Relaxed structures from a DFT study of interstitial Co in Al2O3 (R-3c)

They can include metastable forms and reference structures, such as a clean host or a free molecule. Learned potentials proposed many of the starting structures, and made any amorphous part.

A periodic cell (Al76CoO114, charge +3), relaxed in HSE06:
191
Lattice="4.7596 10.9917 -4.3321 7.1393 -9.6178 -4.3321 -11.8989 -1.374 -4.3321" pbc="T T T"
Al 0.019 -0.014 -11.052
Al 0.004 -2.757 -10.581
Al 2.384 1.383 -10.586
Al -2.38 1.374 -10.417
O -3.106 -2.866 -9.752
O 4.033 -1.255 -9.754
O 1.463 0.004 -9.753
O 4.042 1.268 -9.761
O 1.655 2.866 -9.752
O -3.115 5.386 -9.753
O -3.106 -5.393 -9.744
O -0.922 -4.126 -9.74
O 1.651 -2.857 -9.746
O -0.72 -1.267 -9.747
O -3.31 -0.012 -9.721
O 6.213 -0.005 -9.745
O -0.714 1.261 -9.721
O -3.114 2.873 -9.721
O -0.923 4.132 -9.746
Al -4.751 -5.481 -8.899
Al 0.001 -5.491 -8.906
Al -2.372 -1.397 -8.909
Al 2.387 -1.372 -8.913
Al 7.127 -1.38 -8.897
Al 4.742 2.748 -8.899
Al -4.783 2.753 -8.909
Al 0.016 2.766 -8.909
Al -2.385 6.875 -8.913
Al -4.725 -8.19 -8.374
Al -2.374 -4.127 -8.415
Al 2.371 -4.107 -8.429
Al 9.548 -0.056 -8.374
Al -4.776 -0.018 -8.42
Al 0.024 -0.005 -8.42
Al 4.756 0.003 -8.423
Al -2.388 4.145 -8.42
Al 2.382 4.129 -8.415
Al -4.76 8.239 -8.423
O -3.866 -9.62 -7.602
O -1.66 -8.355 -7.585
O 0.723 -6.757 -7.584
O -4.016 -6.738 -7.573
O -6.212 -5.501 -7.592
O -1.45 -5.494 -7.575
O 3.333 -5.502 -7.58
O 5.495 -4.265 -7.583
O -4.029 -4.232 -7.582
O 0.739 -4.24 -7.568
O -6.414 -2.639 -7.589
O -1.645 -2.639 -7.575
O 3.118 -2.639 -7.584
O 7.872 -2.629 -7.585
O -3.837 -1.384 -7.582
O 0.93 -1.375 -7.576
O 5.691 -1.37 -7.586
O 10.452 -1.397 -7.573
O -6.415 -0.118 -7.576
O -1.645 -0.125 -7.608
O 3.112 -0.113 -7.589
O 7.88 -0.086 -7.602
O -4.045 1.487 -7.608
O 0.738 1.491 -7.582
O 5.49 1.493 -7.592
O -6.222 2.744 -7.575
O 3.3 2.749 -7.582
O -1.449 2.76 -7.608
O -4.04 4.015 -7.582
O 0.728 4.017 -7.575
O 5.463 4.013 -7.573
O -6.41 5.605 -7.582
O -1.654 5.614 -7.576
O 3.104 5.613 -7.575
O -3.838 6.874 -7.589
O 0.923 6.882 -7.568
O -6.418 8.13 -7.592
O -1.653 8.141 -7.584
O -4.039 9.736 -7.586
O -6.375 -8.354 -7.523
O 10.232 1.454 -7.523
O 8.042 2.778 -7.523
Al -2.38 1.374 -6.912
Al -2.368 -6.863 -6.727
Al -7.136 -6.846 -6.719
Al 2.319 -6.802 -6.744
Al -4.766 -2.756 -6.748
Al 9.52 -2.762 -6.727
Al 0.01 -2.747 -6.743
Al 4.763 -2.725 -6.744
Al -7.144 1.365 -6.743
Al 2.39 1.373 -6.748
Al 7.118 1.365 -6.719
Al -4.763 5.505 -6.748
Al -0.005 5.504 -6.743
Al 4.748 5.502 -6.727
Al -2.401 9.609 -6.744
Al 2.291 -9.636 -6.252
Al -0.018 -5.481 -6.252
Al 4.788 -5.41 -6.253
Al -7.151 -1.381 -6.269
Al -2.383 -1.397 -6.277
Al 2.392 -1.38 -6.269
Al 7.145 -1.382 -6.253
Al -9.497 2.756 -6.252
Al -4.778 2.762 -6.277
Al 0.022 2.757 -6.277
Al 2.376 6.847 -6.252
Al -2.38 6.884 -6.269
Al 7.13 6.869 -6.253
Al -4.753 -5.488 -6.249
Al 4.75 2.749 -6.249
O -3.144 0.11 -5.473
O -0.903 1.344 -5.473
O -3.092 2.668 -5.473
O 4.016 -9.6 -5.449
O 6.306 -8.21 -5.449
O 1.672 -8.108 -5.416
O -0.915 -6.863 -5.412
O 3.957 -6.921 -5.449
O -3.105 -5.605 -5.408
O 1.682 -5.618 -5.413
O 6.42 -5.638 -5.416
O -5.49 -4.012 -5.414
O -0.727 -4 -5.41
O 4.028 -4.005 -5.413
O 6.217 -2.76 -5.428
O -8.069 -2.75 -5.422
O -3.307 -2.743 -5.405
O 1.453 -2.74 -5.411
O -10.242 -1.486 -5.413
O -5.503 -1.506 -5.423
O -0.745 -1.462 -5.395
O 4.036 -1.491 -5.422
O -7.86 0.112 -5.411
O 1.676 0.109 -5.423
O 6.412 0.105 -5.421
O -10.465 1.352 -5.413
O -5.653 1.376 -5.395
O 3.84 1.373 -5.414
O -7.86 2.63 -5.41
O 1.649 2.629 -5.405
O 6.402 2.631 -5.414
O -5.481 4.235 -5.405
O -0.741 4.208 -5.395
O 4.027 4.235 -5.408
O -3.312 5.519 -5.423
O 1.448 5.492 -5.41
O 6.21 5.497 -5.42
O -0.733 6.751 -5.411
O 4.022 6.761 -5.412
O 1.644 8.387 -5.413
O 6.4 8.362 -5.429
O 3.806 9.624 -5.416
Al -2.385 -4.124 -4.574
Al 2.381 -4.109 -4.565
Al -4.794 -0.053 -4.623
Al -9.508 -0.008 -4.565
Al 0.063 -0.003 -4.623
Al 4.757 -0.007 -4.581
Al 2.384 4.119 -4.574
Al -2.409 4.178 -4.623
Al 4.769 8.229 -4.567
Al -2.38 1.374 -4.431
Al 4.76 -8.244 -4.233
Al -4.768 -2.763 -4.097
Al -0.001 -2.761 -4.1
Al 4.764 -2.746 -4.09
Al -7.15 1.382 -4.1
Al 2.397 1.374 -4.097
Al 0.012 5.502 -4.1
Al 4.752 5.494 -4.083
Al 2.317 -6.867 -4.042
O 3.125 -5.408 -3.269
O 0.926 -4.129 -3.253
O -1.649 -2.865 -3.251
O 3.107 -2.87 -3.254
O 0.698 -1.252 -3.251
O -6.193 0.022 -3.251
O 3.295 -0.006 -3.252
O 0.926 4.127 -3.252
O -4.041 -1.232 -3.248
O -1.577 0.052 -3.216
O 0.707 1.239 -3.248
O -3.926 1.34 -3.216
O -1.636 2.73 -3.216
O 3.098 2.854 -3.236
O 3.106 5.377 -3.242
Al -2.408 -1.46 -2.412
Al 2.398 -1.389 -2.412
Al 0.089 2.766 -2.412
Co -2.38 1.374 -2.166
Al 0.06 -0.068 -1.92

A periodic cell (Al76CoO114, charge +3), relaxed in HSE06:
191
Lattice="4.7596 10.9917 -4.3321 7.1393 -9.6178 -4.3321 -11.8989 -1.374 -4.3321" pbc="T T T"
Al 0.019 -0.015 -11.051
Al 0.003 -2.757 -10.582
Al 2.383 1.381 -10.588
Al -2.379 1.372 -10.409
O 4.028 -1.259 -9.755
O 1.463 0.003 -9.754
O 4.041 1.266 -9.761
O 1.656 2.865 -9.757
O -0.923 4.132 -9.751
O -3.115 5.386 -9.756
O -3.106 -5.394 -9.745
O -0.922 -4.125 -9.74
O -3.105 -2.868 -9.748
O 1.651 -2.859 -9.747
O -0.718 -1.268 -9.744
O -3.312 -0.013 -9.717
O 6.203 -0.018 -9.737
O -0.713 1.261 -9.72
O -3.114 2.872 -9.721
Al -4.75 -5.482 -8.901
Al 0.001 -5.49 -8.907
Al -2.371 -1.398 -8.908
Al 2.385 -1.375 -8.914
Al 7.125 -1.387 -8.89
Al 4.74 2.745 -8.899
Al -4.784 2.752 -8.909
Al 0.018 2.768 -8.913
Al -2.385 6.875 -8.913
Al -4.73 -8.194 -8.381
Al -2.375 -4.127 -8.416
Al 2.376 -4.11 -8.43
Al -4.778 -0.02 -8.417
Al 0.025 -0.005 -8.42
Al 4.753 -0.001 -8.421
Al 9.527 -0.049 -8.378
Al -2.388 4.146 -8.422
Al 2.384 4.129 -8.419
Al -4.761 8.237 -8.422
O -3.867 -9.621 -7.604
O -1.661 -8.356 -7.588
O 0.72 -6.758 -7.583
O -4.018 -6.741 -7.579
O -6.212 -5.504 -7.594
O -1.451 -5.494 -7.576
O 3.332 -5.503 -7.576
O -4.029 -4.233 -7.581
O 0.74 -4.242 -7.568
O 5.497 -4.244 -7.587
O -6.415 -2.638 -7.586
O -1.645 -2.639 -7.573
O 3.115 -2.639 -7.584
O 7.872 -2.631 -7.583
O -3.837 -1.384 -7.579
O 0.929 -1.375 -7.575
O 5.687 -1.37 -7.582
O 10.447 -1.39 -7.576
O -6.416 -0.117 -7.573
O -1.645 -0.125 -7.609
O 3.111 -0.115 -7.589
O 7.87 -0.1 -7.581
O -4.047 1.486 -7.61
O 0.74 1.492 -7.584
O 5.489 1.491 -7.592
O -6.222 2.744 -7.575
O 3.299 2.748 -7.584
O -1.447 2.76 -7.612
O -4.041 4.015 -7.585
O 0.731 4.017 -7.583
O 5.459 4.012 -7.572
O -6.411 5.607 -7.582
O -1.654 5.616 -7.581
O 3.105 5.613 -7.577
O -3.838 6.873 -7.589
O 0.923 6.881 -7.573
O -6.418 8.131 -7.592
O -1.654 8.141 -7.585
O -4.04 9.736 -7.587
O -6.38 -8.358 -7.528
O 10.231 1.451 -7.511
O 8.034 2.779 -7.515
Al -2.381 1.376 -6.92
Al -2.37 -6.864 -6.731
Al -7.136 -6.849 -6.722
Al 2.311 -6.8 -6.743
Al -4.765 -2.756 -6.746
Al 9.52 -2.758 -6.73
Al 0.01 -2.749 -6.744
Al 4.763 -2.721 -6.744
Al -7.143 1.366 -6.741
Al 2.391 1.372 -6.749
Al 7.113 1.36 -6.714
Al -4.763 5.504 -6.747
Al -0.005 5.503 -6.747
Al 4.747 5.504 -6.727
Al -2.405 9.606 -6.744
Al -4.754 -5.488 -6.251
Al -0.022 -5.481 -6.253
Al 4.794 -5.4 -6.271
Al -7.149 -1.38 -6.266
Al -2.383 -1.395 -6.275
Al 2.393 -1.382 -6.271
Al -9.494 2.759 -6.254
Al -4.778 2.763 -6.278
Al 0.027 2.761 -6.284
Al 2.377 6.843 -6.253
Al -2.381 6.88 -6.268
Al 7.129 6.87 -6.253
Al 2.29 -9.658 -6.226
Al 7.145 -1.381 -6.25
Al 4.748 2.749 -6.248
O 3.965 -6.927 -5.452
O -3.139 0.114 -5.47
O -0.895 1.343 -5.482
O -3.091 2.671 -5.486
O 3.989 -9.674 -5.373
O 6.302 -8.219 -5.441
O 1.678 -8.112 -5.414
O -0.915 -6.865 -5.413
O -3.104 -5.606 -5.412
O 1.681 -5.621 -5.41
O 6.42 -5.641 -5.427
O -5.49 -4.011 -5.416
O -0.728 -3.999 -5.41
O 4.029 -4.006 -5.414
O 6.217 -2.759 -5.425
O -8.068 -2.75 -5.422
O -3.307 -2.74 -5.403
O 1.453 -2.741 -5.411
O -10.239 -1.486 -5.414
O -5.501 -1.503 -5.419
O -0.745 -1.46 -5.393
O 4.035 -1.492 -5.42
O -7.859 0.112 -5.409
O 1.68 0.109 -5.425
O 6.408 0.105 -5.415
O -10.471 1.351 -5.423
O -5.652 1.377 -5.393
O 3.84 1.373 -5.414
O -7.859 2.63 -5.41
O 1.651 2.63 -5.405
O 6.399 2.63 -5.413
O -5.481 4.234 -5.405
O -0.731 4.222 -5.417
O 4.028 4.236 -5.408
O -3.308 5.512 -5.422
O 1.452 5.492 -5.415
O 6.211 5.496 -5.422
O -0.732 6.753 -5.414
O 4.024 6.761 -5.413
O 1.642 8.366 -5.41
O 6.399 8.363 -5.43
O 3.808 9.625 -5.421
Al -2.387 -4.123 -4.574
Al 2.382 -4.109 -4.566
Al -9.51 -0.005 -4.567
Al -4.79 -0.05 -4.617
Al 0.071 -0.003 -4.632
Al 4.756 -0.008 -4.578
Al 2.386 4.122 -4.576
Al -2.387 4.17 -4.619
Al 4.763 8.232 -4.567
Al -2.367 1.391 -4.446
Al 4.746 -8.261 -4.219
Al -4.769 -2.762 -4.096
Al -0.003 -2.761 -4.099
Al 4.766 -2.747 -4.091
Al -7.149 1.379 -4.098
Al 2.399 1.377 -4.098
Al 0.014 5.508 -4.107
Al 4.754 5.496 -4.083
Al 2.309 -6.867 -4.033
O 3.125 -5.41 -3.272
O 0.927 -4.129 -3.254
O -1.649 -2.864 -3.251
O 3.108 -2.871 -3.255
O 0.698 -1.249 -3.255
O 3.294 -0.005 -3.252
O 0.702 1.242 -3.251
O -1.609 2.804 -3.292
O 0.936 4.14 -3.26
O -4.04 -1.229 -3.238
O -6.188 0.022 -3.243
O -1.585 0.056 -3.213
O -3.923 1.348 -3.224
O 3.099 2.855 -3.236
O 3.111 5.38 -3.242
Al -2.414 -1.47 -2.395
Al 2.401 -1.39 -2.412
Al 0.09 2.787 -2.439
Co -2.38 1.374 -2.166
Al 0.068 -0.07 -1.922

A periodic cell (Al76CoO114, charge +2, net moment 3 μB), relaxed in HSE06:
191
Lattice="4.7596 10.9917 -4.3321 7.1393 -9.6178 -4.3321 -11.8989 -1.374 -4.3321" pbc="T T T"
Al 0.016 -0.012 -11.055
Al 0.002 -2.755 -10.585
Al 2.383 1.379 -10.59
Al -2.379 1.372 -10.441
O 4.027 -1.261 -9.753
O 1.461 0.002 -9.752
O 4.036 1.265 -9.756
O 1.655 2.863 -9.755
O -0.923 4.13 -9.751
O -3.113 5.386 -9.754
O -3.106 -5.39 -9.745
O -0.922 -4.124 -9.743
O -3.106 -2.867 -9.746
O 1.651 -2.86 -9.747
O -0.72 -1.267 -9.744
O -3.31 -0.011 -9.72
O 6.203 -0.016 -9.74
O -0.716 1.261 -9.723
O -3.114 2.87 -9.725
Al -4.754 -5.487 -8.903
Al 0 -5.492 -8.906
Al -2.373 -1.395 -8.907
Al 2.384 -1.376 -8.91
Al 7.128 -1.384 -8.894
Al 4.748 2.746 -8.901
Al -4.78 2.751 -8.909
Al 0.015 2.764 -8.912
Al -2.382 6.874 -8.91
Al -4.741 -8.214 -8.405
Al -2.377 -4.127 -8.419
Al 2.378 -4.114 -8.429
Al -4.775 -0.017 -8.417
Al 0.02 -0.004 -8.42
Al 4.754 -0.001 -8.422
Al 9.517 -0.038 -8.395
Al -2.387 4.142 -8.423
Al 2.385 4.126 -8.423
Al -4.76 8.239 -8.423
O -3.858 -9.62 -7.597
O -1.658 -8.356 -7.587
O 0.721 -6.758 -7.582
O -4.025 -6.75 -7.583
O -6.215 -5.501 -7.591
O -1.454 -5.495 -7.578
O 3.322 -5.501 -7.581
O -4.03 -4.235 -7.581
O 0.736 -4.239 -7.573
O 5.493 -4.228 -7.586
O -6.414 -2.637 -7.582
O -1.647 -2.639 -7.576
O 3.111 -2.637 -7.583
O 7.87 -2.634 -7.581
O -3.836 -1.382 -7.578
O 0.926 -1.375 -7.577
O 5.684 -1.37 -7.581
O 10.445 -1.385 -7.577
O -6.415 -0.116 -7.574
O -1.646 -0.122 -7.605
O 3.109 -0.113 -7.586
O 7.866 -0.111 -7.572
O -4.044 1.486 -7.606
O 0.738 1.491 -7.584
O 5.489 1.488 -7.588
O -6.221 2.745 -7.578
O 3.302 2.748 -7.583
O -1.449 2.758 -7.609
O -4.04 4.015 -7.585
O 0.732 4.015 -7.585
O 5.474 4.011 -7.578
O -6.411 5.608 -7.582
O -1.653 5.615 -7.583
O 3.107 5.609 -7.58
O -3.838 6.872 -7.587
O 0.923 6.875 -7.578
O -6.415 8.131 -7.589
O -1.653 8.138 -7.584
O -4.038 9.734 -7.585
O -6.389 -8.361 -7.534
O 10.234 1.457 -7.519
O 8.042 2.77 -7.523
Al -2.38 1.375 -6.888
Al -7.138 -6.853 -6.727
Al -2.376 -6.867 -6.736
Al 2.329 -6.82 -6.744
Al -4.763 -2.754 -6.742
Al 9.52 -2.755 -6.733
Al 0.007 -2.749 -6.742
Al 4.76 -2.725 -6.743
Al -7.142 1.369 -6.74
Al 2.387 1.373 -6.745
Al 7.118 1.361 -6.718
Al -4.762 5.502 -6.744
Al -0.003 5.501 -6.746
Al 4.753 5.499 -6.733
Al -2.398 9.609 -6.742
Al -4.756 -5.49 -6.255
Al -0.016 -5.485 -6.255
Al 4.781 -5.422 -6.27
Al -7.144 -1.378 -6.261
Al -2.382 -1.391 -6.271
Al 2.386 -1.378 -6.265
Al 7.143 -1.38 -6.251
Al 4.752 2.749 -6.252
Al -9.501 2.756 -6.255
Al -4.776 2.76 -6.274
Al 0.022 2.76 -6.279
Al 2.379 6.846 -6.255
Al -2.38 6.877 -6.264
Al 7.133 6.87 -6.256
Al 2.316 -9.651 -6.232
O -3.131 0.117 -5.463
O -0.903 1.351 -5.475
O -3.095 2.665 -5.478
O 3.981 -9.731 -5.355
O 6.355 -8.181 -5.427
O 1.67 -8.119 -5.413
O -0.917 -6.868 -5.415
O 3.912 -6.891 -5.43
O -3.106 -5.607 -5.415
O 1.668 -5.615 -5.415
O 6.415 -5.627 -5.425
O -5.489 -4.01 -5.416
O -0.729 -4.003 -5.412
O 4.028 -4.002 -5.416
O 6.216 -2.753 -5.419
O -8.065 -2.749 -5.419
O -3.305 -2.743 -5.407
O 1.453 -2.743 -5.412
O -10.24 -1.486 -5.415
O -5.494 -1.494 -5.415
O -0.739 -1.47 -5.402
O 4.032 -1.487 -5.418
O -7.861 0.112 -5.41
O 1.665 0.11 -5.42
O 6.407 0.107 -5.412
O -10.458 1.362 -5.423
O -5.662 1.376 -5.4
O 3.838 1.373 -5.414
O -7.861 2.632 -5.412
O 1.651 2.633 -5.409
O 6.401 2.63 -5.413
O -5.484 4.234 -5.409
O -0.727 4.232 -5.425
O 4.03 4.235 -5.412
O -3.305 5.507 -5.42
O 1.456 5.492 -5.416
O 6.213 5.496 -5.42
O -0.731 6.755 -5.416
O 4.028 6.758 -5.415
O 1.646 8.35 -5.412
O 6.404 8.361 -5.424
O 3.817 9.622 -5.417
Al -2.385 -4.124 -4.574
Al 2.381 -4.112 -4.569
Al -9.513 -0.003 -4.57
Al -4.778 -0.03 -4.592
Al 0.042 -0.004 -4.604
Al 4.754 -0.005 -4.574
Al 2.386 4.122 -4.575
Al -2.378 4.16 -4.603
Al 4.762 8.236 -4.569
Al -2.369 1.396 -4.397
Al 4.749 -8.266 -4.268
Al 2.338 -6.866 -4.062
Al -4.765 -2.757 -4.094
Al -0.001 -2.758 -4.096
Al 4.764 -2.746 -4.091
Al -7.146 1.376 -4.096
Al 2.391 1.375 -4.096
Al 0.011 5.506 -4.103
Al 4.756 5.498 -4.087
O 3.119 -5.4 -3.263
O 0.926 -4.127 -3.253
O 3.109 -2.867 -3.253
O 3.297 -0.003 -3.25
O 0.71 1.249 -3.252
O -1.601 2.861 -3.31
O 0.937 4.138 -3.257
O -1.649 -2.868 -3.249
O 0.712 -1.255 -3.25
O -4.036 -1.244 -3.241
O -6.201 0.012 -3.242
O -1.532 0.02 -3.235
O -3.975 1.311 -3.239
O 3.103 2.857 -3.241
O 3.112 5.382 -3.245
Al -2.402 -1.448 -2.396
Al 2.396 -1.385 -2.411
Al 0.064 2.781 -2.433
Co -2.38 1.374 -2.167
Al 0.05 -0.05 -1.921

A periodic cell (Al76CoO114, charge +1, net moment 2 μB), relaxed in HSE06:
191
Lattice="4.7596 10.9917 -4.3321 7.1393 -9.6178 -4.3321 -11.8989 -1.374 -4.3321" pbc="T T T"
Al 0.014 -0.008 -11.059
Al 0.001 -2.753 -10.588
Al 2.382 1.377 -10.588
Al -2.38 1.374 -10.473
O 4.027 -1.264 -9.75
O -3.108 -5.385 -9.747
O -0.923 -4.123 -9.746
O -3.108 -2.864 -9.749
O 1.651 -2.861 -9.748
O -0.722 -1.266 -9.747
O -3.308 -0.008 -9.726
O 1.461 -0.001 -9.747
O 6.204 -0.012 -9.746
O -0.719 1.261 -9.726
O 4.032 1.263 -9.748
O -3.113 2.868 -9.726
O 1.654 2.862 -9.749
O -0.923 4.129 -9.747
O -3.11 5.387 -9.747
Al -4.757 -5.492 -8.904
Al -0.001 -5.492 -8.905
Al -2.374 -1.391 -8.908
Al 2.383 -1.377 -8.906
Al 7.133 -1.379 -8.902
Al 4.755 2.748 -8.904
Al -4.777 2.751 -8.908
Al 0.012 2.761 -8.908
Al -2.379 6.874 -8.906
Al -4.736 -8.234 -8.412
Al -2.381 -4.126 -8.423
Al 2.378 -4.118 -8.426
Al -4.771 -0.013 -8.421
Al 0.017 -0.004 -8.421
Al 4.756 0.001 -8.424
Al 9.516 -0.026 -8.412
Al -2.386 4.138 -8.421
Al 2.384 4.123 -8.423
Al -4.759 8.24 -8.424
O -3.836 -9.618 -7.574
O -1.653 -8.356 -7.582
O -4.027 -6.754 -7.58
O 0.712 -6.753 -7.583
O -6.216 -5.498 -7.586
O -1.46 -5.494 -7.579
O 3.313 -5.499 -7.581
O -4.031 -4.235 -7.581
O 0.73 -4.234 -7.581
O 5.489 -4.221 -7.581
O -6.412 -2.636 -7.583
O -1.65 -2.639 -7.583
O 3.109 -2.636 -7.583
O 7.869 -2.634 -7.582
O -3.837 -1.382 -7.582
O 0.926 -1.375 -7.58
O 5.683 -1.369 -7.582
O 10.443 -1.38 -7.58
O -6.414 -0.115 -7.58
O -1.647 -0.121 -7.603
O 3.109 -0.113 -7.583
O 7.867 -0.113 -7.574
O -4.041 1.486 -7.603
O 0.735 1.49 -7.582
O 5.49 1.488 -7.586
O -6.22 2.748 -7.583
O 3.303 2.748 -7.581
O -1.452 2.756 -7.603
O -4.038 4.013 -7.582
O 0.731 4.012 -7.583
O 5.483 4.011 -7.58
O -6.411 5.608 -7.581
O -1.652 5.611 -7.58
O 3.108 5.604 -7.579
O -3.837 6.87 -7.583
O 0.922 6.871 -7.581
O -6.413 8.132 -7.586
O -1.652 8.132 -7.583
O -4.036 9.728 -7.582
O -6.39 -8.356 -7.533
O 10.237 1.468 -7.533
O 8.051 2.766 -7.533
Al -2.38 1.374 -6.856
Al -7.14 -6.854 -6.727
Al -2.377 -6.869 -6.737
Al 2.337 -6.837 -6.743
Al -4.763 -2.752 -6.741
Al 9.519 -2.751 -6.737
Al 0.004 -2.749 -6.741
Al 4.759 -2.729 -6.741
Al -7.142 1.371 -6.741
Al 2.384 1.373 -6.741
Al 7.125 1.366 -6.727
Al -4.761 5.5 -6.741
Al -0.001 5.499 -6.741
Al 4.757 5.497 -6.737
Al -2.396 9.607 -6.741
Al 2.33 -9.638 -6.255
Al -4.756 -5.492 -6.256
Al -0.017 -5.487 -6.256
Al 4.767 -5.443 -6.254
Al -7.142 -1.375 -6.26
Al -2.38 -1.39 -6.27
Al 2.382 -1.376 -6.26
Al 7.141 -1.378 -6.256
Al 4.755 2.749 -6.256
Al -9.503 2.758 -6.256
Al -4.774 2.756 -6.27
Al 0.014 2.756 -6.27
Al -2.38 6.872 -6.26
Al 2.381 6.851 -6.256
Al 7.135 6.87 -6.256
O -3.129 0.112 -5.464
O -0.912 1.356 -5.464
O -3.098 2.654 -5.464
O 3.981 -9.762 -5.368
O 6.463 -8.16 -5.368
O 1.659 -8.124 -5.416
O -0.922 -6.869 -5.415
O 3.835 -6.811 -5.368
O -3.107 -5.608 -5.414
O 1.64 -5.6 -5.416
O 6.413 -5.619 -5.416
O -5.488 -4.01 -5.416
O -0.732 -4.007 -5.415
O 4.027 -3.993 -5.414
O -8.059 -2.751 -5.418
O -3.303 -2.746 -5.411
O 1.456 -2.746 -5.415
O 6.217 -2.749 -5.416
O -10.231 -1.491 -5.414
O -5.492 -1.49 -5.417
O -0.728 -1.487 -5.423
O 4.032 -1.482 -5.418
O -7.866 0.112 -5.415
O 1.657 0.11 -5.417
O 6.409 0.109 -5.415
O -10.43 1.379 -5.416
O -5.683 1.374 -5.423
O 3.836 1.374 -5.416
O -7.863 2.637 -5.415
O 1.65 2.634 -5.411
O 6.404 2.632 -5.415
O -5.486 4.233 -5.411
O -0.728 4.234 -5.423
O 4.03 4.235 -5.414
O -3.304 5.501 -5.417
O 1.456 5.491 -5.415
O 6.213 5.497 -5.417
O -0.73 6.756 -5.415
O 4.03 6.757 -5.415
O 1.65 8.342 -5.416
O 6.409 8.356 -5.416
O 3.826 9.621 -5.416
Al -2.383 -4.125 -4.573
Al 2.378 -4.114 -4.57
Al -9.511 -0.003 -4.57
Al -4.784 -0.01 -4.585
Al 0.021 -0.016 -4.585
Al 4.755 -0.001 -4.574
Al -2.377 4.148 -4.585
Al 2.384 4.121 -4.573
Al 4.761 8.24 -4.571
Al 4.76 -8.244 -4.318
Al -2.38 1.374 -4.347
Al 2.359 -6.854 -4.08
Al -4.762 -2.752 -4.094
Al 0.001 -2.756 -4.095
Al 4.762 -2.745 -4.092
Al -7.147 1.376 -4.095
Al 2.384 1.373 -4.094
Al 0.006 5.501 -4.095
Al 4.757 5.499 -4.091
O -1.648 -2.877 -3.251
O 3.112 -2.863 -3.25
O -1.455 -0.059 -3.297
O 3.302 -0.001 -3.251
O -4.084 1.289 -3.297
O -1.601 2.891 -3.297
O 0.935 4.133 -3.251
O 3.108 -5.383 -3.242
O 0.924 -4.124 -3.25
O -4.034 -1.251 -3.249
O 0.739 -1.27 -3.249
O -6.229 -0.006 -3.249
O 0.721 1.254 -3.249
O 3.108 2.859 -3.249
O 3.112 5.385 -3.247
Al -2.387 -1.427 -2.411
Al 2.397 -1.383 -2.409
Al 0.05 2.768 -2.411
Co -2.38 1.374 -2.167
Al 0.042 -0.033 -1.922
